Relaxed structures from a DFT study of a Ga dangling bond (backed by three N) near the interface of SiO2 on the polar faces of GaN

They can include metastable forms and reference structures, such as a clean host or a free molecule. Learned potentials proposed many of the starting structures, and made any amorphous part.

A periodic cell (Ga79H5N75O73Si33, charge -1), relaxed in r2SCAN:
265
Lattice="11.4786 0 0 -0.4415 11.4701 0 0.483 -0.349 25.1699" pbc="T T T"
N 2.295 8.86 0.425
N 8.452 7.215 0.5
N 4.587 11.125 0.594
N 9.373 4.194 0.687
N 6.243 4.892 0.734
N 3.216 5.744 0.705
N 0.11 6.491 0.705
N 5.404 8.022 0.677
N 1.882 0.474 0.835
N 1.003 3.48 0.837
N 10.702 9.575 0.814
N 7.713 10.367 0.829
N 10.306 1.2 0.894
N 7.19 1.936 0.886
N 4.104 2.734 0.955
Ga 4.066 9.358 1.216
Ga 3.712 0.895 1.348
Ga 8.007 5.444 1.266
Ga 1.873 7.072 1.261
Ga 10.247 7.747 1.251
Ga 7.191 8.56 1.323
Ga 1.021 10.101 1.314
Ga 6.751 0.125 1.384
Ga 8.969 2.443 1.433
Ga 2.756 4.006 1.432
Ga 11.115 4.75 1.358
Ga 4.991 6.213 1.368
Ga 0.556 1.715 1.495
Ga 5.873 3.197 1.521
Ga 9.446 10.9 1.488
N 8.05 5.504 3.247
N 1.891 7.054 3.236
N 10.243 7.783 3.232
N 4.085 9.326 3.209
N 6.745 0.129 3.337
N 3.672 0.9 3.32
N 11.138 4.731 3.309
N 4.98 6.264 3.303
N 7.183 8.545 3.269
N 1.015 10.079 3.269
N 0.575 1.686 3.408
N 8.943 2.446 3.378
N 5.861 3.2 3.43
N 2.76 3.986 3.359
N 9.408 10.855 3.405
Ga 3.209 5.779 3.948
Ga 0.113 6.531 3.903
Ga 8.499 7.269 3.936
Ga 5.407 8.057 3.924
Ga 2.341 8.823 3.927
Ga 10.734 9.549 3.942
Ga 1.905 0.386 3.963
Ga 10.28 1.178 4.023
Ga 7.183 1.909 4.011
Ga 4.077 2.688 4.004
Ga 0.993 3.482 3.995
Ga 9.366 4.249 3.963
Ga 6.308 5.006 3.985
Ga 7.628 10.323 3.973
Ga 4.536 11.088 3.959
N 1.891 0.387 5.907
N 7.168 1.918 5.942
N 4.073 2.698 5.947
N 0.994 3.465 5.918
N 9.361 4.249 5.906
N 6.298 5.007 5.927
N 3.224 5.767 5.887
N 0.122 6.526 5.866
N 8.499 7.28 5.892
N 5.423 8.051 5.888
N 2.346 8.831 5.879
N 10.74 9.562 5.886
N 7.628 10.325 5.922
N 4.54 11.094 5.915
N 10.28 1.168 5.961
Ga 8.934 2.456 6.542
Ga 11.142 4.734 6.529
Ga 1.902 7.041 6.509
Ga 10.265 7.795 6.537
Ga 9.409 10.822 6.548
Ga 6.749 0.131 6.574
Ga 3.647 0.896 6.56
Ga 0.59 1.675 6.567
Ga 5.853 3.221 6.564
Ga 2.745 4 6.563
Ga 8.048 5.515 6.601
Ga 4.975 6.276 6.584
Ga 7.184 8.547 6.58
Ga 4.109 9.313 6.573
Ga 1.01 10.083 6.569
N 1.924 7.045 8.428
N 6.76 0.137 8.526
N 3.642 0.901 8.506
N 0.602 1.663 8.516
N 8.916 2.453 8.464
N 5.842 3.23 8.506
N 2.715 4.013 8.496
N 11.136 4.706 8.46
N 4.978 6.273 8.543
N 10.261 7.801 8.48
N 7.201 8.551 8.542
N 4.131 9.312 8.534
N 1.012 10.091 8.529
N 9.427 10.813 8.49
N 8.03 5.512 8.561
Ga 10.264 1.173 9.02
Ga 0.155 6.516 9.01
Ga 7.161 1.947 9.141
Ga 4.045 2.731 9.072
Ga 9.372 4.221 9.137
Ga 4.54 11.124 9.135
Ga 1.904 0.387 9.229
Ga 0.973 3.457 9.185
Ga 3.195 5.78 9.217
Ga 8.525 7.283 9.223
Ga 5.458 8.026 9.217
Ga 2.331 8.794 9.15
Ga 10.749 9.544 9.205
Ga 7.671 10.338 9.175
Ga 6.258 4.989 9.254
N 10.228 1.185 10.897
N 0.207 6.493 10.86
N 3.989 2.756 10.953
N 7.126 1.953 11.088
N 9.351 4.196 11.071
N 3.208 5.765 11.139
N 2.374 8.824 11.075
N 7.739 10.365 11.122
N 4.544 11.15 11.116
N 0.902 3.417 11.195
N 8.537 7.272 11.203
N 5.49 8.05 11.237
N 10.795 9.503 11.229
N 1.925 0.405 11.277
N 6.22 4.96 11.264
Ga 4.12 9.334 11.496
Ga 11.113 4.829 11.602
Ga 6.797 0.156 11.707
Ga 3.74 1.04 11.731
Ga 0.438 1.571 11.696
Ga 8.92 2.415 11.676
Ga 5.719 3.122 11.728
Ga 10.405 7.602 11.713
Ga 9.542 10.905 11.674
Ga 2.708 4.002 11.802
Ga 8.027 5.452 11.778
Ga 7.281 8.61 11.892
Ga 1.102 10.02 11.908
Ga 4.893 6.27 11.968
Ga 1.843 7.019 12.003
O 10.675 5.957 13.094
O 10.955 0.318 13.192
O 4.894 2.045 13.216
H 2.714 3.842 13.321
O 8.948 1.996 13.447
O 6.663 -0.146 13.458
O 8.191 5.28 13.572
O 7.406 8.941 13.691
O 1.481 9.852 13.671
O 4.832 6.359 13.807
Si 9.83 0.923 14.259
Si 9.615 5.545 14.256
Si 7.085 10.361 14.408
Si 4.967 2.417 14.814
O 8.507 11.12 14.772
O 6.066 3.63 14.888
O 3.141 8.063 14.885
Si 2.391 9.498 14.931
O 10.101 4.235 15.046
O 3.573 10.623 14.972
Si 3.925 6.665 15.104
O 3.518 2.901 15.35
O 2.811 5.476 15.305
O 9.626 6.82 15.265
O 10.588 1.661 15.487
O 0.977 3.491 15.702
O 6.124 10.24 15.726
O 5.439 1.196 15.757
Si 2.493 4.016 15.921
Si 10.892 3.183 15.966
O 7.369 5.842 16.042
Si 4.756 11.074 15.983
Si 6.782 4.312 16.172
O 1.548 9.559 16.304
Si 8.528 6.943 16.428
O 4.766 6.785 16.537
O 7.903 3.293 16.729
O 8.198 8.522 16.655
O 10.508 9.881 16.86
O 5.625 4.445 17.309
O 10.359 3.313 17.514
O 2.636 4.118 17.509
Si 0.504 9.593 17.503
Si 9.026 9.654 17.485
O 4.246 10.793 17.494
O 8.116 10.979 17.692
Si 5.268 5.94 17.848
O 9.122 6.469 17.861
Si 8.82 3.199 18.07
O 0.522 8.171 18.305
O 0.926 10.794 18.528
O 6.602 6.439 18.682
O 8.558 1.821 18.859
Si 2.754 4.868 18.912
O 4.068 5.823 18.923
Si 4.878 -0.185 19.021
Si 8.009 0.312 19.005
O 9.375 9.192 19.008
O 8.36 4.37 19.105
Si 8.136 5.979 19.055
O 6.42 0.264 19.163
O 1.461 5.8 19.196
O 3.991 1.153 19.272
Si 0.992 7.297 19.59
O 2.907 3.657 19.953
O 4.024 10.042 20.007
Si 1.2 -0.139 20.055
O 2.267 8.042 20.245
O 1.648 1.402 20.279
Si 3.129 2.098 20.279
O 8.15 11.069 20.349
O 8.596 6.637 20.45
Si 9.438 10.101 20.356
O 10.697 11.107 20.468
O 11.234 7.122 20.645
Si 2.869 9.374 20.942
O 1.679 10.464 21.056
Si 9.774 7.363 21.293
O 9.503 8.952 21.476
O 3.966 2.191 21.655
O 5.346 0.032 22.326
O 3.247 8.933 22.466
Si 4.834 1.473 22.795
O 9.661 6.751 22.815
O 5.734 8.959 23.394
O 4.916 4.466 23.495
O 11.06 4.593 23.525
O 2.326 5.046 23.545
O 1.121 7.65 23.493
O 6.051 2.236 23.557
O 9.781 2.232 23.598
O 8.36 4.411 23.613
O 6.974 6.565 23.644
O 1.117 1.19 23.712
O 7.785 -0.246 23.784
O 4.278 6.908 23.786
O 8.323 8.64 23.813
Si 2.287 8.704 23.775
Ga 5.598 10.698 23.777
O 9.909 10.658 23.808
O 3.694 1.038 23.935
Ga 0.76 5.901 23.919
Si 8.528 7.055 23.933
O 1.637 10.204 23.86
Si 9.789 3.77 24.034
Ga 6.602 4.004 23.96
Ga 10.853 0.897 24.096
Si 3.775 5.382 24.081
Si 5.735 7.56 24.079
Si 2.308 0.282 24.247
Si 8.443 10.174 24.231
H 7.642 1.554 25.03
H 1.496 3.078 24.984
H 11.131 9.346 24.967
H 4.664 2.409 25.11

A periodic cell (Ga79H5N75O73Si33, net moment 1 μB), relaxed in r2SCAN:
265
Lattice="11.4786 0 0 -0.4415 11.4701 0 0.483 -0.349 25.1699" pbc="T T T"
N 2.299 8.861 0.436
N 8.455 7.215 0.51
N 4.59 11.127 0.605
N 9.376 4.195 0.701
N 6.244 4.893 0.746
N 3.218 5.746 0.719
N 0.113 6.493 0.718
N 5.406 8.024 0.689
N 1.885 0.475 0.845
N 1.005 3.481 0.85
N 10.706 9.576 0.826
N 7.717 10.367 0.843
N 10.31 1.201 0.906
N 7.193 1.938 0.898
N 4.106 2.735 0.966
Ga 4.068 9.36 1.22
Ga 8.01 5.445 1.269
Ga 1.876 7.075 1.267
Ga 10.249 7.748 1.256
Ga 7.194 8.561 1.327
Ga 1.025 10.102 1.318
Ga 6.754 0.126 1.387
Ga 3.714 0.896 1.352
Ga 8.973 2.444 1.438
Ga 2.758 4.008 1.439
Ga 11.118 4.752 1.364
Ga 4.993 6.214 1.374
Ga 0.56 1.716 1.501
Ga 5.875 3.199 1.527
Ga 9.45 10.901 1.495
N 10.246 7.786 3.245
N 4.087 9.328 3.221
N 6.748 0.131 3.347
N 3.675 0.902 3.332
N 11.142 4.734 3.321
N 8.055 5.506 3.258
N 4.982 6.266 3.315
N 1.894 7.058 3.25
N 7.186 8.547 3.28
N 1.018 10.081 3.28
N 0.579 1.689 3.421
N 8.948 2.449 3.39
N 5.864 3.202 3.44
N 2.762 3.989 3.371
N 9.413 10.856 3.418
Ga 0.116 6.534 3.906
Ga 8.503 7.271 3.939
Ga 5.41 8.06 3.925
Ga 2.344 8.827 3.932
Ga 10.738 9.551 3.948
Ga 1.908 0.388 3.966
Ga 10.284 1.181 4.027
Ga 7.187 1.911 4.012
Ga 4.079 2.69 4.005
Ga 0.995 3.485 4
Ga 9.371 4.251 3.966
Ga 6.312 5.008 3.984
Ga 3.212 5.782 3.951
Ga 7.632 10.325 3.973
Ga 4.54 11.09 3.961
N 1.893 0.388 5.92
N 7.173 1.922 5.948
N 0.995 3.469 5.931
N 9.369 4.252 5.917
N 6.302 5.01 5.932
N 3.227 5.771 5.898
N 0.126 6.529 5.88
N 8.503 7.283 5.903
N 5.425 8.056 5.898
N 2.349 8.835 5.894
N 10.745 9.564 5.901
N 7.633 10.329 5.929
N 4.544 11.097 5.926
N 10.284 1.17 5.973
N 4.075 2.701 5.955
Ga 8.938 2.459 6.542
Ga 11.146 4.739 6.534
Ga 1.905 7.046 6.509
Ga 10.269 7.797 6.539
Ga 9.412 10.826 6.548
Ga 6.754 0.135 6.572
Ga 3.65 0.899 6.559
Ga 0.593 1.679 6.569
Ga 5.857 3.223 6.559
Ga 2.748 4.002 6.56
Ga 8.052 5.516 6.597
Ga 4.982 6.279 6.577
Ga 7.187 8.552 6.575
Ga 4.112 9.318 6.574
Ga 1.014 10.088 6.575
N 1.931 7.051 8.439
N 6.766 0.141 8.529
N 3.644 0.904 8.511
N 0.607 1.671 8.526
N 8.922 2.458 8.47
N 5.846 3.231 8.507
N 2.718 4.015 8.502
N 11.143 4.719 8.479
N 4.987 6.275 8.544
N 10.265 7.801 8.494
N 7.2 8.558 8.542
N 4.131 9.318 8.548
N 9.433 10.815 8.498
N 8.035 5.512 8.562
N 1.016 10.096 8.552
Ga 10.268 1.176 9.021
Ga 0.162 6.525 9.005
Ga 7.166 1.95 9.137
Ga 4.051 2.732 9.067
Ga 9.376 4.223 9.137
Ga 2.338 8.803 9.145
Ga 4.546 11.134 9.13
Ga 1.908 0.399 9.232
Ga 0.977 3.462 9.189
Ga 6.266 4.987 9.244
Ga 3.212 5.776 9.188
Ga 8.517 7.286 9.206
Ga 5.462 8.03 9.212
Ga 10.747 9.548 9.208
Ga 7.674 10.343 9.174
N 10.233 1.188 10.899
N 0.226 6.523 10.875
N 3.99 2.763 10.95
N 7.128 1.958 11.087
N 9.363 4.208 11.076
N 3.227 5.764 11.123
N 2.38 8.822 11.096
N 7.741 10.368 11.123
N 4.541 11.157 11.112
N 0.903 3.43 11.211
N 8.521 7.272 11.187
N 5.488 8.052 11.236
N 10.791 9.495 11.245
N 1.93 0.412 11.292
N 6.223 4.958 11.258
Ga 4.138 9.348 11.492
Ga 11.114 4.843 11.614
Ga 6.802 0.162 11.71
Ga 3.75 1.051 11.743
Ga 0.435 1.577 11.709
Ga 8.923 2.419 11.675
Ga 5.722 3.121 11.728
Ga 10.362 7.606 11.683
Ga 9.538 10.912 11.683
Ga 2.717 3.994 11.802
Ga 8.024 5.451 11.773
Ga 1.894 7.018 11.82
Ga 7.277 8.617 11.892
Ga 1.091 10.041 11.92
Ga 4.92 6.268 11.966
O 10.673 6.035 13.08
O 10.958 0.328 13.193
O 4.881 2.031 13.205
H 2.73 3.897 13.324
O 6.642 -0.179 13.448
O 8.93 1.984 13.438
O 8.206 5.302 13.561
O 7.408 8.924 13.689
O 1.425 9.768 13.674
O 4.824 6.336 13.794
Si 9.818 0.922 14.26
Si 9.625 5.573 14.25
Si 7.074 10.343 14.408
Si 4.959 2.407 14.809
O 3.111 8.024 14.81
O 8.498 11.109 14.75
O 6.061 3.619 14.866
Si 2.371 9.462 14.926
O 3.553 10.589 14.946
O 10.142 4.24 14.977
Si 3.916 6.646 15.094
O 3.511 2.894 15.338
O 2.799 5.46 15.286
O 9.633 6.824 15.279
O 10.565 1.667 15.484
O 5.42 1.172 15.733
O 0.978 3.47 15.688
O 6.104 10.221 15.717
Si 10.887 3.19 15.948
Si 2.486 4.004 15.922
O 7.359 5.85 16.015
Si 4.731 11.051 15.97
Si 6.771 4.319 16.149
O 1.557 9.514 16.31
Si 8.516 6.945 16.428
O 4.746 6.792 16.522
O 8.191 8.525 16.643
O 7.898 3.306 16.7
O 10.515 9.86 16.846
O 5.607 4.453 17.276
O 10.343 3.346 17.484
O 2.622 4.12 17.505
Si 0.503 9.568 17.507
Si 9.031 9.649 17.475
O 4.216 10.78 17.479
O 8.129 10.98 17.666
Si 5.254 5.943 17.837
O 9.105 6.467 17.858
Si 8.807 3.207 18.049
O 0.515 8.147 18.306
O 0.927 10.773 18.525
O 6.589 6.439 18.665
O 8.55 1.822 18.823
Si 2.746 4.861 18.916
O 4.056 5.823 18.91
Si 4.873 -0.2 19.009
Si 8.01 0.31 18.977
O 9.374 9.189 18.999
O 6.42 0.243 19.12
O 8.337 4.367 19.091
Si 8.12 5.977 19.052
O 1.452 5.785 19.213
O 3.997 1.143 19.269
Si 0.984 7.285 19.6
O 2.916 3.645 19.945
O 4.024 10.03 19.999
Si 1.201 -0.15 20.051
O 2.26 8.035 20.247
O 1.649 1.392 20.266
Si 3.132 2.086 20.276
Si 9.432 10.1 20.348
O 8.15 11.077 20.325
O 8.582 6.631 20.447
O 10.698 11.095 20.466
O 11.221 7.121 20.65
Si 2.869 9.366 20.94
O 1.683 10.46 21.055
Si 9.759 7.362 21.292
O 9.478 8.951 21.469
O 3.961 2.182 21.657
O 5.348 0.031 22.33
O 3.248 8.927 22.465
Si 4.834 1.473 22.798
O 9.651 6.751 22.815
O 5.731 8.961 23.408
O 4.917 4.467 23.508
O 11.06 4.596 23.539
O 1.121 7.652 23.506
O 6.051 2.236 23.563
O 9.78 2.232 23.616
O 8.362 4.415 23.631
O 2.325 5.045 23.561
O 1.121 1.193 23.726
O 6.972 6.565 23.655
O 7.788 -0.244 23.8
O 4.276 6.91 23.8
O 8.322 8.639 23.827
Si 2.291 8.704 23.777
Ga 5.601 10.701 23.78
O 9.913 10.656 23.822
O 3.7 1.039 23.945
Ga 0.761 5.903 23.926
Si 8.526 7.053 23.939
O 1.645 10.204 23.869
Si 9.791 3.771 24.045
Ga 6.603 4.003 23.965
Ga 10.856 0.897 24.102
Si 3.775 5.383 24.091
Si 5.734 7.561 24.088
Si 8.446 10.173 24.241
Si 2.312 0.283 24.254
H 7.647 1.556 25.041
H 1.499 3.08 24.996
H 11.133 9.347 24.979
H 4.665 2.41 25.12

A periodic cell (Ga79H5N75O73Si33, charge +1), relaxed in r2SCAN:
265
Lattice="11.4786 0 0 -0.4415 11.4701 0 0.483 -0.349 25.1699" pbc="T T T"
N 2.301 8.864 0.442
N 8.457 7.219 0.512
N 4.594 11.129 0.609
N 9.38 4.199 0.708
N 3.219 5.75 0.728
N 0.116 6.498 0.725
N 5.408 8.026 0.696
N 6.246 4.897 0.752
N 10.709 9.579 0.832
N 7.721 10.369 0.847
N 1.887 0.476 0.851
N 10.313 1.204 0.911
N 7.196 1.942 0.901
N 1.008 3.486 0.857
N 4.108 2.74 0.97
Ga 4.07 9.364 1.218
Ga 3.718 0.899 1.346
Ga 8.012 5.449 1.266
Ga 1.878 7.08 1.268
Ga 10.251 7.751 1.254
Ga 7.197 8.564 1.324
Ga 1.029 10.105 1.318
Ga 6.758 0.129 1.383
Ga 8.976 2.448 1.437
Ga 2.761 4.013 1.442
Ga 11.12 4.757 1.365
Ga 4.995 6.218 1.376
Ga 0.563 1.719 1.499
Ga 5.878 3.202 1.526
Ga 9.453 10.905 1.494
N 4.09 9.334 3.229
N 6.753 0.137 3.349
N 3.678 0.907 3.335
N 11.146 4.741 3.33
N 8.058 5.512 3.263
N 4.984 6.271 3.324
N 1.897 7.063 3.261
N 10.251 7.791 3.253
N 7.189 8.552 3.283
N 1.022 10.086 3.288
N 0.582 1.695 3.425
N 8.951 2.454 3.394
N 5.868 3.206 3.444
N 2.766 3.995 3.381
N 9.417 10.861 3.423
Ga 0.12 6.54 3.906
Ga 8.505 7.276 3.935
Ga 5.414 8.066 3.918
Ga 2.347 8.832 3.932
Ga 10.741 9.557 3.944
Ga 1.912 0.395 3.961
Ga 10.288 1.186 4.023
Ga 7.191 1.915 4.008
Ga 4.084 2.694 4
Ga 0.998 3.49 3.997
Ga 9.374 4.256 3.962
Ga 6.316 5.012 3.979
Ga 3.214 5.788 3.952
Ga 7.635 10.331 3.968
Ga 4.544 11.097 3.954
N 1.897 0.398 5.923
N 0.998 3.476 5.938
N 9.375 4.258 5.922
N 6.308 5.015 5.934
N 3.229 5.779 5.913
N 0.132 6.537 5.896
N 8.507 7.29 5.908
N 5.429 8.063 5.902
N 2.351 8.842 5.911
N 10.748 9.571 5.907
N 7.636 10.335 5.932
N 4.548 11.106 5.928
N 10.288 1.177 5.977
N 7.177 1.929 5.95
N 4.08 2.706 5.959
Ga 8.941 2.465 6.537
Ga 2.753 4.002 6.549
Ga 11.149 4.743 6.529
Ga 1.909 7.053 6.512
Ga 10.269 7.807 6.532
Ga 9.414 10.834 6.543
Ga 6.759 0.142 6.566
Ga 3.653 0.906 6.553
Ga 0.595 1.685 6.564
Ga 5.862 3.228 6.553
Ga 8.058 5.521 6.59
Ga 4.992 6.285 6.564
Ga 7.191 8.561 6.569
Ga 4.122 9.328 6.561
Ga 1.013 10.101 6.565
N 6.771 0.149 8.53
N 3.646 0.911 8.513
N 0.61 1.683 8.531
N 8.926 2.465 8.472
N 5.85 3.236 8.508
N 2.722 4.015 8.504
N 11.148 4.729 8.489
N 5.002 6.281 8.545
N 1.936 7.062 8.477
N 10.265 7.811 8.501
N 7.201 8.566 8.545
N 9.436 10.822 8.501
N 8.042 5.518 8.564
N 4.142 9.331 8.551
N 1.014 10.115 8.558
Ga 10.271 1.184 9.018
Ga 0.142 6.531 8.981
Ga 7.171 1.956 9.134
Ga 4.06 2.732 9.064
Ga 9.377 4.226 9.133
Ga 3.245 5.757 9.142
Ga 2.353 8.852 9.098
Ga 4.556 11.15 9.126
Ga 1.911 0.419 9.232
Ga 0.979 3.468 9.19
Ga 6.28 4.986 9.238
Ga 8.513 7.293 9.2
Ga 5.468 8.038 9.21
Ga 10.744 9.56 9.206
Ga 7.677 10.352 9.171
N 10.236 1.197 10.898
N 0.218 6.543 10.89
N 3.99 2.776 10.95
N 7.129 1.965 11.088
N 9.371 4.217 11.077
N 3.243 5.766 11.133
N 2.389 8.856 11.109
N 7.742 10.373 11.123
N 4.539 11.17 11.109
N 0.904 3.444 11.222
N 8.519 7.274 11.184
N 5.487 8.055 11.243
N 1.932 0.425 11.305
N 6.226 4.96 11.256
N 10.789 9.499 11.252
Ga 1.937 7.056 11.396
Ga 4.169 9.372 11.514
Ga 11.108 4.837 11.637
Ga 6.808 0.172 11.716
Ga 0.428 1.584 11.722
Ga 8.924 2.424 11.676
Ga 5.725 3.124 11.733
Ga 10.335 7.629 11.704
Ga 9.53 10.924 11.686
Ga 3.757 1.062 11.755
Ga 2.716 3.975 11.815
Ga 8.027 5.454 11.771
Ga 7.282 8.626 11.895
Ga 1.064 10.079 11.94
Ga 4.958 6.272 11.981
O 10.703 6.062 13.087
O 10.961 0.335 13.192
O 4.874 2.02 13.195
H 2.743 3.952 13.335
O 8.916 1.97 13.431
O 6.176 11.245 13.438
O 8.232 5.306 13.55
O 7.409 8.899 13.691
O 1.378 9.695 13.669
O 4.829 6.289 13.796
Si 9.807 0.915 14.261
Si 9.644 5.576 14.255
Si 7.065 10.319 14.41
O 3.068 7.959 14.695
O 8.489 11.094 14.725
Si 4.954 2.39 14.807
O 6.06 3.597 14.851
O 10.171 4.23 14.944
Si 2.353 9.407 14.911
O 3.544 10.525 14.922
Si 3.902 6.614 15.084
O 3.504 2.879 15.324
O 2.783 5.433 15.271
O 9.644 6.817 15.286
O 10.545 1.658 15.487
O 5.396 1.135 15.708
O 0.977 3.436 15.688
O 6.092 10.197 15.714
Si 10.882 3.18 15.948
Si 2.48 3.98 15.928
O 7.349 5.856 15.986
Si 4.709 11.017 15.96
Si 6.763 4.324 16.13
O 1.57 9.433 16.306
Si 8.508 6.943 16.422
O 4.713 6.803 16.509
O 8.194 8.525 16.623
O 7.892 3.317 16.684
O 10.532 9.832 16.83
O 5.586 4.465 17.241
O 10.328 3.355 17.474
O 2.619 4.111 17.503
Si 0.512 9.53 17.506
Si 9.045 9.64 17.462
O 4.182 10.758 17.463
O 8.157 10.981 17.639
Si 5.237 5.948 17.824
O 9.09 6.459 17.849
Si 8.79 3.209 18.041
O 0.51 8.116 18.31
O 0.947 10.743 18.507
O 6.576 6.441 18.643
O 8.529 1.819 18.799
Si 2.743 4.847 18.919
O 4.045 5.821 18.898
Si 4.87 -0.225 18.995
Si 8.013 0.297 18.951
Si 8.104 5.976 19.047
O 9.374 9.176 18.984
O 6.423 0.199 19.072
O 8.316 4.365 19.083
O 1.445 5.761 19.224
O 4.016 1.129 19.267
Si 0.979 7.262 19.61
O 2.931 3.628 19.938
Si 1.208 -0.168 20.031
O 4.023 10.009 19.989
O 1.657 1.374 20.24
Si 3.14 2.068 20.269
O 2.256 8.014 20.253
Si 9.432 10.091 20.331
O 8.153 11.072 20.301
O 8.569 6.631 20.44
O 10.702 11.082 20.435
O 11.212 7.105 20.654
Si 2.867 9.35 20.936
O 1.682 10.445 21.046
Si 9.748 7.357 21.287
O 9.473 8.947 21.458
O 3.952 2.168 21.66
O 5.355 0.032 22.327
O 3.248 8.923 22.464
Si 4.836 1.47 22.799
O 9.642 6.748 22.81
O 5.731 8.963 23.414
O 4.916 4.468 23.516
O 11.06 4.6 23.547
O 1.12 7.654 23.513
O 6.05 2.238 23.565
O 9.779 2.233 23.626
O 8.362 4.418 23.642
O 2.325 5.043 23.572
O 1.125 1.197 23.734
O 6.97 6.565 23.661
O 7.792 -0.239 23.808
O 4.273 6.913 23.809
O 8.323 8.641 23.83
Si 2.293 8.705 23.776
Ga 5.606 10.704 23.777
O 9.919 10.656 23.828
Ga 0.762 5.906 23.927
Si 8.525 7.054 23.938
O 1.649 10.205 23.873
O 3.709 1.032 23.954
Si 9.792 3.774 24.05
Ga 6.603 4.003 23.964
Ga 10.86 0.899 24.102
Si 3.775 5.385 24.097
Si 5.733 7.562 24.092
Si 8.45 10.175 24.242
Si 2.316 0.284 24.256
H 7.65 1.562 25.044
H 1.503 3.086 25.003
H 11.137 9.351 24.985
H 4.666 2.418 25.124
